Relaxed structures: Fm-3m BaS(100) on Fm-3m MgO(100)

4 cells of BaS(100) on 9 of MgO(100), with [01-1] along [011]; the film is strained by −1.7% and −1.7% in the plane and +0.9% along its normal. The learned potential PET-MAD placed the film on the substrate, for up to three pairs of terminations. DFT then relaxed up to 6 Å on each side of the interface, with the rest of the substrate held and the rest of the film rigid, and the same atoms of each slab alone.

The interface (24 Ba, 81 Mg, 81 O and 24 S atoms), relaxed in r2SCAN+rVV10:
210
Lattice="8.8772 0 0 0 8.8772 0 0 0 50.4" pbc="T T F"
Mg 2.956 0 7.313
Mg 5.915 0 7.313
Mg 8.875 0 7.313
O 1.477 1.479 7.297
O 4.436 1.479 7.297
O 7.396 1.479 7.297
Mg 2.956 2.959 7.313
Mg 5.915 2.959 7.313
Mg 8.875 2.959 7.313
O 1.477 4.438 7.297
O 4.436 4.438 7.297
O 7.396 4.438 7.297
Mg 2.956 5.918 7.313
Mg 5.915 5.918 7.313
Mg 8.875 5.918 7.313
O 1.477 7.397 7.297
O 4.436 7.397 7.297
O 7.396 7.397 7.297
O 2.956 -0.001 9.42
O 5.915 -0.001 9.42
O 8.874 -0.001 9.42
Mg 1.477 1.479 9.401
Mg 4.436 1.479 9.401
Mg 7.395 1.479 9.401
O 2.956 2.958 9.42
O 5.915 2.958 9.42
O 8.874 2.958 9.42
Mg 1.477 4.439 9.401
Mg 4.436 4.439 9.401
Mg 7.395 4.439 9.401
O 2.956 5.918 9.42
O 5.915 5.918 9.42
O 8.874 5.918 9.42
Mg 1.477 7.397 9.401
Mg 4.436 7.397 9.401
Mg 7.395 7.397 9.401
Mg 2.957 0 11.496
Mg 5.916 0 11.496
Mg 8.875 0 11.496
O 1.478 1.479 11.514
O 4.437 1.479 11.514
O 7.396 1.479 11.514
Mg 2.957 2.959 11.496
Mg 5.916 2.959 11.496
Mg 8.875 2.959 11.496
O 1.478 4.438 11.514
O 4.437 4.438 11.514
O 7.396 4.438 11.514
Mg 2.957 5.918 11.496
Mg 5.916 5.918 11.496
Mg 8.875 5.918 11.496
O 1.478 7.397 11.514
O 4.437 7.397 11.514
O 7.396 7.397 11.514
O 0 0 13.596
O 2.959 0 13.596
O 5.918 0 13.596
Mg 1.48 1.48 13.596
Mg 4.439 1.48 13.596
Mg 7.398 1.48 13.596
O 0 2.959 13.596
O 2.959 2.959 13.596
O 5.918 2.959 13.596
Mg 1.48 4.439 13.596
Mg 4.439 4.439 13.596
Mg 7.398 4.439 13.596
O 0 5.918 13.596
O 2.959 5.918 13.596
O 5.918 5.918 13.596
Mg 1.48 7.398 13.596
Mg 4.439 7.398 13.596
Mg 7.398 7.398 13.596
Mg 0 0 15.688
Mg 2.959 0 15.688
Mg 5.918 0 15.688
O 1.48 1.48 15.688
O 4.439 1.48 15.688
O 7.398 1.48 15.688
Mg 0 2.959 15.688
Mg 2.959 2.959 15.688
Mg 5.918 2.959 15.688
O 1.48 4.439 15.688
O 4.439 4.439 15.688
O 7.398 4.439 15.688
Mg 0 5.918 15.688
Mg 2.959 5.918 15.688
Mg 5.918 5.918 15.688
O 1.48 7.398 15.688
O 4.439 7.398 15.688
O 7.398 7.398 15.688
O 0 0 17.781
O 2.959 0 17.781
O 5.918 0 17.781
Mg 1.48 1.48 17.781
Mg 4.439 1.48 17.781
Mg 7.398 1.48 17.781
O 0 2.959 17.781
O 2.959 2.959 17.781
O 5.918 2.959 17.781
Mg 1.48 4.439 17.781
Mg 4.439 4.439 17.781
Mg 7.398 4.439 17.781
O 0 5.918 17.781
O 2.959 5.918 17.781
O 5.918 5.918 17.781
Mg 1.48 7.398 17.781
Mg 4.439 7.398 17.781
Mg 7.398 7.398 17.781
O 1.47 1.47 19.871
O 4.448 1.47 19.871
O 7.398 1.47 19.888
Mg 2.959 2.959 19.857
Mg 5.929 2.959 19.877
Mg 8.866 2.959 19.876
O 1.47 4.448 19.871
O 4.448 4.448 19.871
O 7.398 4.448 19.888
Mg 2.959 5.929 19.877
Mg 5.929 5.929 19.889
Mg 8.867 5.929 19.889
O 1.47 7.398 19.888
O 4.448 7.398 19.888
O 7.398 7.398 19.898
Mg 2.959 8.866 19.877
Mg 5.929 8.866 19.889
Mg 8.866 8.866 19.889
Mg 1.465 1.465 21.94
Mg 4.454 1.464 21.941
O 2.959 2.959 21.881
Mg 1.465 4.453 21.94
Mg 4.454 4.454 21.941
Mg 7.397 1.456 22.012
O 5.931 2.959 21.956
O 8.864 2.959 21.956
Mg 7.397 4.462 22.012
O 2.959 5.931 21.956
O 5.928 5.928 22.036
O 8.867 5.928 22.035
Mg 1.457 7.397 22.012
Mg 4.462 7.397 22.013
O 2.959 8.864 21.956
O 5.928 8.867 22.036
O 8.867 8.867 22.036
Mg 7.397 7.397 22.085
Mg 2.959 2.959 23.857
Mg 2.959 0.041 23.992
O 1.518 1.517 24.012
O 4.401 1.517 24.014
Mg 0.041 2.959 23.991
Mg 5.878 2.959 23.992
O 1.517 4.401 24.012
O 4.4 4.4 24.014
Mg 2.959 5.877 23.991
O 7.398 1.526 24.175
O 7.398 4.391 24.175
O 1.526 7.397 24.174
O 4.392 7.397 24.176
Mg 0.055 0.054 24.252
Mg 5.864 0.054 24.258
Mg 0.054 5.864 24.253
Mg 5.864 5.863 24.259
O 7.398 7.397 24.355
S 0.724 0.716 27.129
S 5.21 0.714 27.127
Ba 2.967 2.957 27.111
Ba 7.405 2.958 27.087
S 0.724 5.201 27.129
S 5.211 5.203 27.126
Ba 2.966 7.396 27.089
Ba 7.407 7.397 27.205
Ba 0.745 0.734 30.306
Ba 5.19 0.734 30.306
S 2.968 2.957 30.251
S 7.405 2.957 30.289
Ba 0.745 5.178 30.306
Ba 5.19 5.179 30.306
S 2.967 7.395 30.289
S 7.406 7.395 30.372
S 0.748 0.736 33.526
S 5.187 0.736 33.526
Ba 2.968 2.955 33.526
Ba 7.406 2.955 33.526
S 0.748 5.175 33.526
S 5.187 5.175 33.526
Ba 2.968 7.394 33.526
Ba 7.406 7.394 33.526
Ba 0.748 0.736 36.747
Ba 5.187 0.736 36.747
S 2.968 2.955 36.747
S 7.406 2.955 36.747
Ba 0.748 5.175 36.747
Ba 5.187 5.175 36.747
S 2.968 7.394 36.747
S 7.406 7.394 36.747
S 0.751 0.742 39.982
S 5.19 0.742 39.982
Ba 2.972 2.96 39.972
Ba 7.41 2.96 39.972
S 0.751 5.181 39.982
S 5.19 5.181 39.982
Ba 2.972 7.399 39.972
Ba 7.41 7.399 39.972
Ba 0.752 0.737 43.142
Ba 5.191 0.737 43.142
S 2.971 2.957 43.125
S 7.41 2.957 43.125
Ba 0.752 5.175 43.142
Ba 5.191 5.175 43.142
S 2.971 7.396 43.125
S 7.41 7.396 43.125

The strained slab of Fm-3m BaS(100) alone (24 Ba and 24 S atoms), relaxed in r2SCAN+rVV10:
48
Lattice="8.8772 0 0 0 8.8772 0 0 0 30.24" pbc="T T F"
S 0.754 0.736 7.131
S 5.192 0.733 7.129
Ba 2.976 2.952 7.115
Ba 7.416 2.953 7.116
S 0.755 5.175 7.13
S 5.195 5.172 7.131
Ba 2.974 7.39 7.12
Ba 7.412 7.391 7.114
Ba 0.75 0.734 10.281
Ba 5.189 0.731 10.282
S 2.968 2.954 10.273
S 7.407 2.954 10.276
Ba 0.75 5.171 10.283
Ba 5.189 5.169 10.282
S 2.969 7.393 10.279
S 7.408 7.393 10.276
S 0.75 0.73 13.51
S 5.188 0.73 13.51
Ba 2.969 2.95 13.51
Ba 7.408 2.95 13.51
S 0.75 5.169 13.51
S 5.188 5.169 13.51
Ba 2.969 7.388 13.51
Ba 7.408 7.388 13.51
Ba 0.75 0.73 16.732
Ba 5.188 0.73 16.732
S 2.969 2.95 16.732
S 7.408 2.95 16.732
Ba 0.75 5.169 16.732
Ba 5.188 5.169 16.732
S 2.969 7.388 16.732
S 7.408 7.388 16.732
S 0.752 0.737 19.966
S 5.191 0.737 19.966
Ba 2.973 2.954 19.957
Ba 7.412 2.954 19.957
S 0.752 5.175 19.966
S 5.191 5.175 19.966
Ba 2.973 7.393 19.957
Ba 7.412 7.393 19.957
Ba 0.754 0.731 23.126
Ba 5.192 0.731 23.126
S 2.972 2.952 23.11
S 7.411 2.952 23.11
Ba 0.754 5.17 23.126
Ba 5.192 5.17 23.126
S 2.972 7.39 23.11
S 7.411 7.39 23.11
